Relaxed point defects in Mg3Ta4O12F2 (C2/c)

Each is one defect in a periodic cell, named by the atoms that it adds and removes. Nearby atoms may have rearranged, and its site needn't be the most stable one. Unless it was free, the lattice is the bulk crystal's, which may come from another functional.

Mg in place of one F atom (F15Mg25O96Ta32, charge +3), loosely relaxed in r2SCAN:
168
Lattice="0 -11.4129 0 0.8795 -5.7065 -10.0979 16.5997 2.8532 0.2392" pbc="T T T"
O 6.906 -13.523 -9.976
O 11.444 -12.235 -9.935
O 6.594 -10.786 -9.933
O 6.584 -5.153 -9.947
Mg 10.062 -13.639 -9.624
O 16.086 -12.027 -9.62
O 16.089 -6.312 -9.642
O 16.334 -9.205 -9.535
O 16.312 -3.513 -9.523
F 9.047 -15.243 -9.402
O 4.298 -15.001 -9.372
O 4.263 -9.266 -9.382
O 4.442 -6.443 -9.364
O 4.45 -12.127 -9.348
Mg 10.422 -10.483 -9.251
Ta 12.591 -7.617 -9.074
Mg 10.515 -5.065 -9.081
Ta 12.773 -13.255 -9.027
F 8.978 -9.213 -9.021
Ta 15.14 -4.722 -8.87
Mg 0.785 -16.214 -8.84
Mg 0.787 -10.507 -8.842
Ta 15.158 -10.386 -8.847
Ta 3.01 -13.258 -8.594
F 9.16 -12.303 -8.553
Ta 2.993 -7.559 -8.602
Ta 5.526 -10.377 -8.367
F 9.194 -6.357 -8.43
Ta 5.516 -4.767 -8.358
Mg 7.797 -7.735 -8.237
Mg 7.502 -13.313 -8.075
O 13.671 -9.295 -8.103
O 13.828 -6.444 -8.09
O 13.66 -3.538 -8.135
O 13.855 -12.083 -8.028
O 1.806 -12.076 -7.931
O 1.797 -6.366 -7.935
O 2.044 -14.877 -7.813
O 2.014 -9.161 -7.812
O 11.459 -13.713 -7.619
O 6.631 -9.226 -7.501
O 11.527 -7.998 -7.512
O 6.658 -3.589 -7.538
O 6.33 -11.962 -7.381
O 11.226 -10.785 -7.419
O 6.373 -6.356 -7.433
O 11.312 -5.124 -7.331
O 15.891 -10.803 -7.101
O 15.843 -5.104 -7.117
O 16.089 -7.917 -7.015
O 16.103 -2.19 -6.995
O 4.046 -7.852 -6.854
O 4.063 -13.553 -6.847
O 4.201 -10.688 -6.823
O 4.22 -5.013 -6.827
F 8.748 -13.748 -6.592
Mg 10.107 -12.32 -6.64
Mg 10.094 -6.646 -6.627
Ta 12.328 -9.601 -6.541
F 8.758 -8.031 -6.504
Ta 12.374 -3.87 -6.537
Ta 14.962 -12.398 -6.275
Mg 0.564 -12.311 -6.31
Ta 14.892 -6.741 -6.337
Mg 0.561 -6.622 -6.324
Ta 2.772 -9.562 -6.072
Ta 2.787 -3.87 -6.071
F 8.903 -10.896 -5.893
F 8.945 -5.14 -5.917
Ta 5.288 -12.411 -5.81
Ta 5.338 -6.744 -5.85
Mg 7.566 -9.451 -5.706
Mg 7.558 -3.77 -5.71
O 13.446 -7.863 -5.573
O 13.635 -4.987 -5.554
O 13.457 -2.132 -5.627
O 13.63 -10.707 -5.537
O 1.58 -10.758 -5.402
O 1.586 -5.053 -5.406
O 1.815 -13.665 -5.291
O 1.813 -7.95 -5.275
O 11.304 -9.198 -4.967
O 6.432 -7.91 -4.984
O 11.32 -3.45 -5.004
O 6.433 -2.181 -5.025
O 11.032 -12.089 -4.857
O 6.148 -10.804 -4.892
O 6.161 -5.115 -4.918
O 11.032 -6.405 -4.848
O 15.653 -6.333 -4.601
O 15.87 -9.212 -4.467
O 15.895 -3.514 -4.48
O 15.67 -0.605 -4.547
O 4 -12.12 -4.276
O 3.839 -9.279 -4.321
O 4.022 -6.435 -4.297
O 3.847 -3.574 -4.329
Mg 9.905 -4.804 -4.21
Mg 9.863 -10.556 -4.149
Ta 12.183 -1.847 -4.061
F 8.543 -9.14 -3.96
Ta 12.141 -7.579 -4.018
F 8.558 -3.406 -4.009
Mg 0.348 -10.51 -3.79
Ta 14.675 -10.387 -3.784
Mg 0.356 -4.819 -3.784
Ta 14.721 -4.72 -3.817
Ta 2.581 -7.557 -3.54
Ta 2.55 -1.86 -3.546
F 8.707 -6.277 -3.395
Ta 5.106 -10.408 -3.333
Ta 5.126 -4.712 -3.345
F 8.687 -0.56 -3.278
Mg 7.359 -7.677 -3.207
Mg 7.336 -1.991 -3.197
O 13.291 -3.576 -3.073
O 13.197 -9.313 -3.024
O 13.415 -6.451 -3.012
O 13.413 -0.722 -3.027
O 1.362 -12.08 -2.877
O 1.383 -6.367 -2.871
O 1.608 -9.168 -2.755
O 1.591 -3.47 -2.767
O 6.235 -9.22 -2.48
O 6.227 -3.542 -2.481
O 11.163 -2.294 -2.491
O 11.088 -7.961 -2.426
O 5.958 -6.32 -2.367
O 10.878 -5.003 -2.422
O 5.947 -0.606 -2.37
O 10.721 -10.757 -2.291
O 15.451 -5.124 -2.06
O 15.417 0.607 -2.046
O 15.668 -7.922 -1.948
O 15.671 -2.21 -1.949
O 3.804 -10.697 -1.776
O 3.645 -7.843 -1.783
Mg 9.771 -6.468 -1.789
O 3.805 -5.003 -1.771
O 3.617 -2.162 -1.812
Mg 9.822 -1.101 -1.748
Ta 11.874 -9.587 -1.493
Ta 11.996 -3.876 -1.528
F 8.324 -2.272 -1.442
F 8.42 -7.906 -1.323
Ta 14.495 -6.718 -1.287
Mg 0.139 -6.626 -1.268
Ta 14.477 -1.024 -1.293
Mg 0.121 -0.918 -1.264
Ta 2.355 -9.581 -1.015
Ta 2.345 -3.874 -1.027
Ta 4.889 -6.665 -0.802
F 8.554 -5.149 -0.84
Ta 4.887 -1.054 -0.813
Mg 7.142 -3.752 -0.669
Mg 6.754 -9.433 -0.645
O 13.024 -7.878 -0.51
O 13.199 -5.028 -0.48
O 13.038 -2.163 -0.529
O 13.136 0.711 -0.486
O 1.15 -10.767 -0.355
O 1.152 -5.062 -0.353
O 1.384 -7.966 -0.236
O 1.364 -2.264 -0.247
O 10.912 -3.509 0.04
O 10.765 -9.188 0.092
O 6 -2.207 0.05
O 10.563 -0.779 0.097

Mg in place of one F atom (F15Mg25O96Ta32, charge -1), loosely relaxed in r2SCAN:
168
Lattice="0 -11.4129 0 0.8795 -5.7065 -10.0979 16.5997 2.8532 0.2392" pbc="T T T"
O 11.387 -12.26 -9.89
O 6.608 -10.809 -9.94
O 11.482 -6.42 -9.939
O 6.591 -5.128 -9.941
O 16.138 -6.369 -9.684
O 16.101 -12.013 -9.627
O 16.331 -9.225 -9.512
O 16.396 -3.513 -9.544
O 4.277 -15.001 -9.361
Mg 10.018 -13.622 -9.397
O 4.287 -9.287 -9.371
O 4.454 -6.453 -9.355
O 4.445 -12.126 -9.348
Mg 10.434 -10.559 -9.245
Mg 10.267 -4.974 -9.212
F 8.997 -9.2 -9.014
Ta 12.59 -7.56 -9.049
Ta 12.736 -13.417 -8.867
Ta 15.252 -4.769 -8.887
Ta 15.126 -10.41 -8.844
Mg 17.361 -13.356 -8.616
Ta 3.009 -13.256 -8.593
Mg 17.348 -7.673 -8.597
Ta 3.006 -7.565 -8.589
F 9.057 -12.056 -8.476
Ta 5.559 -10.411 -8.368
F 9.145 -6.372 -8.406
Ta 5.528 -4.755 -8.372
Mg 7.818 -7.752 -8.217
O 13.794 -3.702 -8.223
Mg 7.594 -13.415 -8.148
O 13.676 -9.293 -8.083
O 13.89 -6.45 -8.091
O 13.883 -12.093 -8.019
O 1.811 -12.073 -7.916
O 1.825 -6.361 -7.921
O 2.043 -14.874 -7.809
O 2.047 -9.176 -7.809
O 11.182 -13.568 -7.563
O 6.652 -9.25 -7.487
O 11.545 -7.942 -7.475
O 11.258 -5.002 -7.46
O 6.617 -3.594 -7.484
O 6.339 -12.024 -7.409
O 11.205 -10.712 -7.386
O 6.367 -6.361 -7.425
O 15.901 -10.79 -7.099
O 15.952 -5.116 -7.126
O 16.1 -7.874 -6.976
O 16.118 -2.185 -6.998
O 4.058 -13.543 -6.838
O 4.225 -10.689 -6.819
O 4.065 -7.849 -6.838
O 4.215 -5.011 -6.813
Ta 12.336 -3.685 -6.755
Mg 10.143 -6.543 -6.678
Mg 10.027 -12.229 -6.616
Ta 12.339 -9.567 -6.534
F 8.768 -7.972 -6.473
F 8.619 -13.595 -6.446
Ta 14.94 -12.4 -6.288
Ta 14.877 -6.68 -6.307
Ta 2.793 -9.566 -6.058
Mg 17.121 -9.443 -6.07
Ta 2.792 -3.863 -6.068
Mg 17.137 -3.753 -6.078
F 8.902 -10.794 -5.853
F 8.933 -5.12 -5.894
Ta 5.313 -12.409 -5.811
Ta 5.349 -6.723 -5.834
Mg 7.586 -9.395 -5.671
Mg 7.578 -3.736 -5.698
O 13.469 -7.849 -5.564
O 13.676 -4.958 -5.576
O 13.457 -2.093 -5.605
O 13.642 -10.688 -5.545
O 1.595 -10.752 -5.389
O 1.597 -5.048 -5.394
O 1.825 -13.656 -5.283
O 1.829 -7.949 -5.284
O 11.315 -9.172 -4.953
O 11.315 -3.424 -4.956
O 6.396 -2.189 -4.969
O 11.027 -12.04 -4.869
O 6.159 -10.794 -4.891
O 6.438 -7.881 -4.945
O 11.043 -6.384 -4.879
O 6.16 -5.099 -4.907
O 15.672 -6.308 -4.58
O 15.688 -0.593 -4.567
O 15.884 -9.219 -4.457
O 15.893 -3.493 -4.481
O 4.002 -12.116 -4.285
O 3.861 -9.276 -4.313
O 4.016 -6.424 -4.292
O 3.849 -3.571 -4.319
Mg 9.953 -4.794 -4.204
Mg 9.915 -10.514 -4.115
Ta 12.085 -1.889 -4.076
Ta 12.138 -7.553 -4.017
F 8.54 -3.437 -3.984
F 8.552 -9.114 -3.929
Ta 14.65 -4.68 -3.858
Ta 14.657 -10.388 -3.785
Mg 16.904 -7.639 -3.555
Mg 16.917 -1.954 -3.555
Ta 2.573 -7.546 -3.542
Ta 2.567 -1.847 -3.54
F 8.748 -6.267 -3.364
F 8.723 -0.584 -3.378
Ta 5.148 -10.388 -3.3
Ta 5.13 -4.701 -3.325
Mg 7.384 -1.989 -3.186
Mg 7.404 -7.663 -3.142
O 13.432 -0.718 -3.051
O 13.244 -9.269 -3.036
O 13.413 -6.412 -3.04
O 13.275 -3.534 -3.026
O 1.38 -12.061 -2.879
O 1.379 -6.359 -2.871
O 1.611 -9.163 -2.763
O 1.601 -3.46 -2.76
O 6.224 -3.532 -2.459
O 6.259 -9.228 -2.429
O 11.106 -7.932 -2.438
O 5.957 -6.317 -2.374
O 10.868 -4.976 -2.396
O 11.117 -2.211 -2.426
O 5.946 -0.613 -2.382
O 10.82 -10.695 -2.316
O 15.429 -5.096 -2.084
O 15.453 0.601 -2.064
O 15.677 -7.896 -1.953
O 15.676 -2.204 -1.959
O 3.811 -10.686 -1.773
O 3.627 -7.835 -1.799
O 3.796 -4.984 -1.783
O 3.628 -2.138 -1.799
Mg 9.815 -6.489 -1.691
Mg 9.708 -0.875 -1.657
Ta 11.952 -3.819 -1.495
F 8.34 -2.285 -1.464
Ta 11.925 -9.53 -1.431
F 8.398 -7.862 -1.341
Ta 14.458 -6.709 -1.29
Ta 14.442 -1.023 -1.336
Mg 16.707 1.956 -1.057
Ta 2.362 -9.567 -1.023
Ta 2.346 -3.873 -1.018
Mg 16.671 -3.778 -1.049
F 8.547 -5.106 -0.861
F 8.441 0.488 -0.875
Ta 4.901 -6.7 -0.803
Ta 4.919 -1.027 -0.802
Mg 7.183 -3.73 -0.662
Mg 7.104 -9.505 -0.584
O 13.052 -7.84 -0.557
O 13.199 -4.983 -0.492
O 13.038 -2.141 -0.509
O 13.222 0.703 -0.523
O 1.173 -10.759 -0.356
O 1.158 -5.067 -0.351
O 1.385 -7.957 -0.237
O 1.386 -2.256 -0.237
O 10.809 -9.178 0.116
O 5.918 -7.922 0.082
O 10.901 -3.479 0.092
O 6.007 -2.205 0.064

Mg in place of one F atom (F15Mg25O96Ta32, charge +2, atomic moments summing to 0.8 μB), loosely relaxed in r2SCAN:
168
Lattice="0 -11.4129 0 0.8795 -5.7065 -10.0979 16.5997 2.8532 0.2392" pbc="T T T"
O 6.875 -13.526 -9.969
O 6.595 -5.131 -9.961
O 11.441 -12.251 -9.925
O 6.59 -10.78 -9.932
O 16.106 -6.347 -9.668
O 16.088 -12.03 -9.622
Mg 10.097 -13.633 -9.523
O 16.335 -9.215 -9.533
O 16.343 -3.525 -9.535
O 4.296 -14.999 -9.372
O 4.265 -9.264 -9.383
O 4.451 -6.439 -9.366
F 9.033 -15.221 -9.329
O 4.442 -12.118 -9.347
Mg 10.437 -10.531 -9.259
Ta 12.593 -7.619 -9.071
Mg 10.522 -5.057 -9.085
F 8.99 -9.225 -9.022
Mg 0.77 -16.217 -8.853
Ta 12.787 -13.321 -8.946
Ta 15.154 -10.403 -8.852
Ta 15.185 -4.758 -8.884
Ta 3.006 -13.255 -8.596
F 9.108 -12.26 -8.552
Mg 17.367 -7.663 -8.605
Ta 2.996 -7.554 -8.604
Ta 5.529 -10.371 -8.364
F 9.194 -6.354 -8.44
Ta 5.527 -4.759 -8.369
Mg 7.816 -7.74 -8.241
O 13.693 -3.632 -8.212
Mg 7.494 -13.308 -8.078
O 13.669 -9.301 -8.106
O 13.846 -6.462 -8.101
O 13.864 -12.07 -8.02
O 1.804 -12.073 -7.926
O 1.806 -6.361 -7.934
O 2.045 -14.876 -7.816
O 2.019 -9.159 -7.818
O 11.281 -13.724 -7.648
O 6.636 -9.218 -7.5
O 11.529 -7.998 -7.509
O 6.651 -3.583 -7.529
O 6.323 -11.958 -7.38
O 11.217 -10.785 -7.406
O 6.377 -6.35 -7.437
O 11.324 -5.116 -7.347
O 15.901 -10.802 -7.102
O 15.877 -5.117 -7.124
O 16.085 -7.905 -7.004
O 16.103 -2.193 -7.004
O 4.052 -7.845 -6.857
O 4.062 -13.545 -6.848
O 4.2 -10.68 -6.822
O 4.226 -5.007 -6.831
F 8.699 -13.71 -6.562
Mg 10.082 -12.311 -6.634
Mg 10.116 -6.626 -6.638
Ta 12.379 -3.801 -6.616
Ta 12.329 -9.605 -6.545
F 8.764 -8.013 -6.504
Ta 14.965 -12.393 -6.281
Ta 14.876 -6.724 -6.326
Ta 2.767 -9.558 -6.073
Mg 17.144 -9.448 -6.072
Ta 2.788 -3.868 -6.075
Mg 17.146 -3.767 -6.088
F 8.895 -10.878 -5.88
Ta 5.343 -6.735 -5.853
F 8.943 -5.135 -5.908
Ta 5.286 -12.406 -5.806
Mg 7.574 -9.435 -5.702
Mg 7.563 -3.761 -5.703
O 13.445 -7.872 -5.575
O 13.648 -4.982 -5.558
O 13.448 -2.117 -5.65
O 13.635 -10.709 -5.542
O 1.579 -10.753 -5.399
O 1.589 -5.052 -5.408
O 1.82 -13.662 -5.294
O 1.817 -7.944 -5.281
O 11.305 -9.207 -4.969
O 6.436 -7.897 -4.981
O 11.342 -3.461 -4.977
O 6.422 -2.177 -5.012
O 11.014 -12.096 -4.853
O 6.146 -10.795 -4.892
O 11.022 -6.417 -4.853
O 6.163 -5.108 -4.916
O 15.657 -6.339 -4.596
O 15.678 -0.608 -4.554
O 15.872 -9.223 -4.466
O 15.894 -3.514 -4.483
O 3.997 -12.113 -4.276
O 3.841 -9.275 -4.324
O 4.024 -6.429 -4.3
O 3.849 -3.572 -4.33
Mg 9.928 -4.808 -4.206
Mg 9.88 -10.546 -4.141
Ta 12.155 -1.881 -4.076
F 8.542 -9.134 -3.951
Ta 12.136 -7.583 -4.019
F 8.559 -3.41 -4
Ta 14.666 -10.391 -3.783
Mg 0.342 -4.825 -3.791
Ta 14.698 -4.719 -3.835
Mg 16.925 -7.653 -3.551
Ta 2.58 -7.552 -3.544
Ta 2.55 -1.859 -3.547
F 8.72 -6.292 -3.357
Ta 5.109 -10.399 -3.33
Ta 5.129 -4.707 -3.342
F 8.684 -0.546 -3.269
Mg 7.365 -7.671 -3.199
Mg 7.345 -1.987 -3.193
O 13.296 -3.57 -3.053
O 13.204 -9.314 -3.03
O 13.406 -6.451 -3.023
O 13.42 -0.736 -3.048
O 1.365 -12.076 -2.881
O 1.385 -6.364 -2.871
O 1.611 -9.165 -2.76
O 1.594 -3.469 -2.769
O 6.234 -9.211 -2.475
O 6.229 -3.538 -2.476
O 11.158 -2.295 -2.48
O 11.085 -7.973 -2.434
O 5.955 -6.316 -2.365
O 10.878 -5.014 -2.417
O 5.948 -0.601 -2.376
O 10.738 -10.753 -2.289
O 15.442 -5.133 -2.07
O 15.427 0.593 -2.056
O 15.661 -7.929 -1.956
O 15.673 -2.219 -1.96
O 3.805 -10.693 -1.778
O 3.642 -7.835 -1.786
O 3.804 -4.995 -1.773
O 3.623 -2.153 -1.814
Mg 9.797 -6.496 -1.741
Mg 9.834 -1.088 -1.746
Ta 11.884 -9.581 -1.471
Ta 11.991 -3.885 -1.521
F 8.327 -2.26 -1.44
F 8.398 -7.949 -1.26
Ta 14.466 -6.737 -1.289
Ta 14.462 -1.039 -1.319
Ta 2.354 -9.576 -1.019
Ta 2.338 -3.874 -1.025
Mg 16.71 -3.786 -1.044
Mg 16.71 1.938 -1.041
F 8.548 -5.15 -0.851
Ta 4.882 -6.659 -0.801
Ta 4.896 -1.045 -0.816
Mg 7.159 -3.751 -0.667
Mg 6.808 -9.395 -0.644
O 13.027 -7.879 -0.525
O 13.208 -5.025 -0.487
O 13.036 -2.17 -0.529
O 13.162 0.69 -0.515
O 1.156 -10.766 -0.36
O 1.152 -5.067 -0.356
O 1.37 -2.258 -0.251
O 1.384 -7.963 -0.238
O 10.912 -3.514 0.047
O 6.008 -2.198 0.049
O 10.758 -9.217 0.092
O 10.563 -0.785 0.1

Mg in place of one O atom (F16Mg25O95Ta32, charge +2), loosely relaxed in r2SCAN:
168
Lattice="0 -11.4129 0 0.8795 -5.7065 -10.0979 16.5997 2.8532 0.2392" pbc="T T T"
O 6.895 -7.76 -9.995
O 11.484 -12.044 -9.921
O 6.571 -10.786 -9.933
O 11.432 -6.354 -9.932
O 16.102 -12.006 -9.617
O 16.087 -6.309 -9.621
O 16.317 -9.213 -9.508
O 16.317 -3.506 -9.509
O 4.348 -15.013 -9.406
O 4.275 -9.297 -9.366
O 4.444 -12.143 -9.34
O 4.379 -6.462 -9.286
Mg 10.322 -10.517 -9.188
Mg 10.479 -4.689 -9.194
F 9.039 -14.789 -9.072
Ta 12.571 -13.219 -9.055
Ta 12.551 -7.538 -9.063
F 8.92 -9.115 -9.03
Ta 15.114 -10.392 -8.832
Ta 15.113 -4.69 -8.842
Mg 17.353 -13.368 -8.593
Ta 3.008 -13.275 -8.567
Mg 17.343 -7.669 -8.594
F 9.02 -6.336 -8.624
Ta 2.933 -7.622 -8.545
F 9.138 -11.967 -8.404
Ta 5.525 -4.749 -8.38
Ta 5.514 -10.456 -8.347
Mg 7.798 -13.38 -8.212
O 13.854 -12.11 -8.057
O 13.67 -9.258 -8.087
Mg 7.695 -7.795 -8.082
O 13.834 -6.418 -8.069
O 13.675 -3.566 -8.083
O 1.811 -12.092 -7.912
O 1.771 -6.397 -7.901
O 2.067 -14.905 -7.814
O 2.024 -9.223 -7.763
O 6.741 -3.624 -7.621
O 11.53 -13.654 -7.489
O 6.62 -9.31 -7.453
O 11.511 -7.936 -7.491
O 6.356 -12.063 -7.405
O 11.251 -10.724 -7.388
O 6.373 -6.365 -7.421
O 11.235 -5.037 -7.403
O 15.878 -10.804 -7.097
O 15.87 -5.103 -7.103
O 16.106 -7.909 -6.98
O 16.107 -2.196 -6.982
O 4.071 -13.581 -6.829
O 4.224 -10.737 -6.774
O 4.048 -7.881 -6.823
O 4.214 -5.05 -6.839
Mg 10.112 -12.277 -6.674
Mg 10.129 -6.585 -6.673
F 8.76 -13.691 -6.508
Ta 12.354 -9.553 -6.533
F 8.767 -7.975 -6.486
Ta 12.357 -3.861 -6.544
Ta 14.915 -12.416 -6.317
Ta 14.904 -6.716 -6.321
Mg 17.129 -9.475 -6.069
Ta 2.794 -3.901 -6.06
Mg 17.12 -3.774 -6.056
Ta 2.793 -9.599 -6.011
F 8.932 -10.842 -5.863
F 8.94 -5.146 -5.931
Ta 5.333 -12.446 -5.819
Ta 5.324 -6.733 -5.847
Mg 7.601 -3.751 -5.752
Mg 7.574 -9.474 -5.657
O 13.462 -7.836 -5.57
O 13.471 -2.143 -5.578
O 13.625 -10.692 -5.537
O 13.629 -4.986 -5.542
O 1.605 -10.799 -5.359
O 1.59 -5.076 -5.386
O 1.804 -13.69 -5.301
O 1.827 -7.983 -5.256
O 11.32 -9.149 -4.953
O 6.431 -7.906 -4.997
O 11.325 -3.458 -4.97
O 6.439 -2.228 -5.001
O 11.048 -12.081 -4.864
O 11.055 -6.357 -4.89
O 6.157 -5.101 -4.912
O 6.189 -10.859 -4.823
O 15.659 -6.316 -4.583
O 15.656 -0.607 -4.575
O 15.886 -9.221 -4.459
O 15.884 -3.515 -4.455
O 3.873 -9.315 -4.271
O 4.015 -6.427 -4.287
O 3.842 -3.585 -4.32
O 4.055 -12.171 -4.215
Mg 9.924 -10.507 -4.168
Mg 9.919 -4.816 -4.184
F 8.548 -9.128 -3.962
Ta 12.143 -7.529 -4.022
F 8.56 -3.422 -3.989
Ta 12.166 -1.848 -4.046
Ta 14.681 -10.403 -3.794
Ta 14.68 -4.703 -3.789
Ta 2.532 -1.862 -3.566
Mg 16.907 -7.659 -3.541
Ta 2.578 -7.543 -3.527
Mg 16.907 -1.958 -3.547
F 8.729 -6.221 -3.395
Ta 5.157 -10.413 -3.268
Ta 5.148 -4.689 -3.33
F 8.742 -0.573 -3.318
Mg 7.394 -7.626 -3.247
Mg 7.395 -1.997 -3.24
O 13.265 -9.248 -3.036
O 13.428 -6.412 -3.014
O 13.262 -3.563 -3.03
O 13.415 -0.712 -3.02
O 1.362 -12.083 -2.866
O 1.373 -6.372 -2.852
O 1.613 -9.185 -2.754
O 1.572 -3.482 -2.765
O 11.126 -2.249 -2.46
O 10.852 -10.673 -2.368
O 6.243 -9.198 -2.446
O 11.116 -7.901 -2.434
O 5.948 -6.296 -2.375
O 10.848 -4.994 -2.376
O 6.238 -3.497 -2.447
O 6.043 -0.548 -2.117
O 15.449 -5.101 -2.05
O 15.432 0.606 -2.05
O 15.673 -7.902 -1.923
O 15.66 -2.197 -1.926
O 3.631 -7.853 -1.788
O 3.799 -4.984 -1.779
O 3.537 -2.165 -1.79
O 3.813 -10.746 -1.726
Mg 9.721 -6.481 -1.657
Mg 9.92 -0.871 -1.742
Ta 11.956 -9.502 -1.498
F 8.375 -7.848 -1.514
Ta 11.937 -3.845 -1.48
Ta 14.479 -6.705 -1.26
F 8.314 -2.057 -1.335
Ta 14.463 -1.004 -1.266
Ta 2.329 -9.57 -1.013
Ta 2.32 -3.892 -1.026
Mg 16.688 -3.77 -1.016
Mg 16.69 1.933 -1.017
F 8.503 0.711 -0.869
Ta 4.88 -6.687 -0.811
F 8.509 -5.053 -0.849
Mg 7.245 -9.125 -0.71
Ta 4.683 -1.007 -0.735
Mg 7.061 -3.793 -0.623
O 13.03 -7.818 -0.5
O 13.196 -4.981 -0.483
O 13.003 -2.112 -0.507
O 13.185 0.736 -0.493
O 1.159 -10.774 -0.337
O 1.143 -5.082 -0.334
Mg 7.379 -0.688 -0.335
O 1.388 -7.981 -0.217
O 1.345 -2.288 -0.211
O 10.893 -9.121 0.077
O 5.999 -7.832 0.074
O 10.861 -3.438 0.081

Mg in place of one O atom (F16Mg25O95Ta32, charge +4), loosely relaxed in r2SCAN:
168
Lattice="0 -11.4129 0 0.8795 -5.7065 -10.0979 16.5997 2.8532 0.2392" pbc="T T T"
O 11.492 -12.079 -9.897
O 6.624 -10.847 -9.938
O 11.534 -6.385 -9.926
O 6.696 -5.092 -9.743
O 16.123 -11.999 -9.62
O 16.12 -6.278 -9.606
O 16.346 -9.207 -9.503
O 16.345 -3.485 -9.493
O 4.296 -14.931 -9.392
O 4.457 -12.123 -9.358
O 4.293 -9.255 -9.373
O 4.432 -6.383 -9.346
Mg 10.592 -4.782 -9.287
Mg 10.442 -10.504 -9.236
Ta 12.642 -7.552 -9.065
Ta 12.61 -13.233 -9.043
F 8.99 -9.238 -9.036
F 8.913 -14.977 -8.868
Ta 15.148 -10.394 -8.824
Ta 15.131 -4.663 -8.829
Mg 17.352 -13.33 -8.595
Ta 2.989 -13.215 -8.586
Mg 17.317 -7.655 -8.596
Ta 2.917 -7.633 -8.556
Ta 5.2 -4.884 -8.488
Mg 7.653 -13.182 -8.426
Ta 5.543 -10.41 -8.394
F 9.17 -6.393 -8.447
F 9.206 -12.204 -8.189
Mg 7.841 -7.908 -8.243
O 13.734 -9.239 -8.064
O 13.872 -6.388 -8.056
O 13.677 -3.553 -8.064
O 13.871 -12.104 -8.041
Mg 7.988 -5.024 -7.994
O 1.81 -12.038 -7.899
O 1.825 -6.349 -7.915
O 2.07 -14.855 -7.807
O 2.014 -9.176 -7.792
O 11.539 -13.63 -7.456
O 6.654 -9.282 -7.482
O 11.588 -7.93 -7.491
F 6.742 -3.547 -7.464
O 6.371 -12.041 -7.44
O 11.319 -10.651 -7.433
O 6.46 -6.214 -7.385
O 11.212 -5.006 -7.386
O 15.904 -10.804 -7.087
O 15.889 -5.075 -7.09
O 16.114 -7.883 -6.966
O 16.121 -2.178 -6.976
O 4.095 -13.534 -6.852
O 4.104 -7.823 -6.888
O 4.234 -10.701 -6.827
O 4.254 -4.952 -6.804
Mg 10.272 -6.692 -6.678
Mg 10.351 -12.13 -6.646
Ta 12.42 -9.514 -6.508
F 8.781 -7.963 -6.508
Ta 12.355 -3.843 -6.52
Ta 14.917 -12.413 -6.296
Ta 14.917 -6.684 -6.311
F 8.752 -4.905 -6.207
Mg 17.11 -9.452 -6.068
Mg 17.117 -3.739 -6.068
Ta 2.79 -9.595 -6.032
Ta 2.751 -3.801 -6.03
F 8.972 -10.882 -5.854
Ta 5.335 -12.383 -5.839
Ta 5.344 -6.751 -5.817
Mg 7.628 -9.462 -5.684
O 13.656 -10.68 -5.524
O 13.468 -7.807 -5.549
O 13.624 -4.972 -5.529
O 13.474 -2.129 -5.544
O 1.611 -10.776 -5.366
O 1.602 -5.034 -5.386
Mg 7.379 -3.82 -5.402
O 1.827 -13.627 -5.266
O 1.833 -7.954 -5.315
O 11.332 -9.129 -4.957
O 6.457 -7.907 -4.994
O 11.306 -3.434 -4.953
O 6.535 -2.12 -5.038
O 6.166 -10.785 -4.907
O 11.005 -6.339 -4.868
O 6.121 -5.145 -4.865
O 11.091 -12.046 -4.829
O 15.67 -6.284 -4.572
O 15.678 -0.583 -4.562
O 15.896 -3.487 -4.452
O 15.9 -9.199 -4.449
O 4.051 -12.125 -4.271
O 3.853 -9.268 -4.33
O 4.015 -6.432 -4.323
O 3.868 -3.552 -4.325
Mg 9.94 -10.51 -4.108
Mg 9.997 -4.782 -4.082
F 8.574 -9.114 -3.976
Ta 12.134 -7.513 -4.001
F 8.619 -3.389 -4.024
Ta 12.177 -1.832 -3.975
Ta 14.701 -10.384 -3.775
Ta 14.694 -4.678 -3.788
Mg 16.884 -7.64 -3.552
Ta 2.548 -7.516 -3.574
Mg 16.903 -1.923 -3.541
Ta 2.574 -1.812 -3.517
F 8.711 -6.2 -3.386
Ta 5.134 -10.372 -3.335
Ta 5.082 -4.696 -3.283
F 8.747 -0.538 -3.32
Mg 7.416 -7.657 -3.201
Mg 7.42 -1.924 -3.165
O 13.261 -9.238 -3.037
O 13.419 -6.396 -3.009
O 13.258 -3.547 -3.031
O 13.437 -0.688 -2.994
O 1.381 -6.33 -2.872
O 1.408 -12.027 -2.84
O 1.587 -9.155 -2.804
O 1.633 -3.431 -2.754
O 6.244 -9.207 -2.498
O 6.251 -3.514 -2.527
O 11.108 -7.919 -2.429
O 5.931 -6.313 -2.38
O 11.118 -2.234 -2.418
O 6.014 -0.574 -2.358
O 10.843 -10.71 -2.306
O 10.849 -5.027 -2.307
O 15.451 -5.08 -2.051
O 15.464 0.633 -2.04
O 15.68 -7.88 -1.925
O 15.692 -2.165 -1.92
O 3.607 -7.836 -1.832
O 3.797 -4.988 -1.757
O 3.68 -2.115 -1.781
O 3.865 -10.667 -1.713
Mg 9.713 -6.569 -1.621
Mg 9.726 -0.877 -1.614
Ta 11.964 -9.528 -1.496
Ta 11.956 -3.843 -1.471
F 8.339 -7.961 -1.438
F 8.34 -2.278 -1.445
Ta 14.477 -6.689 -1.258
Ta 14.494 -0.977 -1.249
Ta 2.316 -9.532 -1.088
Ta 2.336 -3.859 -1.008
Mg 16.684 -3.745 -1.027
Mg 16.689 1.981 -1.015
Ta 4.964 -1.009 -0.856
Ta 4.876 -6.723 -0.832
F 8.499 -5.186 -0.796
F 8.525 0.601 -0.752
Mg 7.18 -9.416 -0.747
Mg 7.182 -3.762 -0.706
O 13.046 -7.813 -0.49
O 13.217 -4.978 -0.47
O 13.07 -2.129 -0.505
O 13.215 0.746 -0.478
O 1.185 -10.727 -0.338
O 1.161 -5.042 -0.326
O 1.395 -7.942 -0.24
O 1.392 -2.229 -0.243
O 5.964 -7.953 0.001
O 10.911 -9.117 0.087
O 10.915 -3.446 0.101
O 6.009 -2.187 0.062
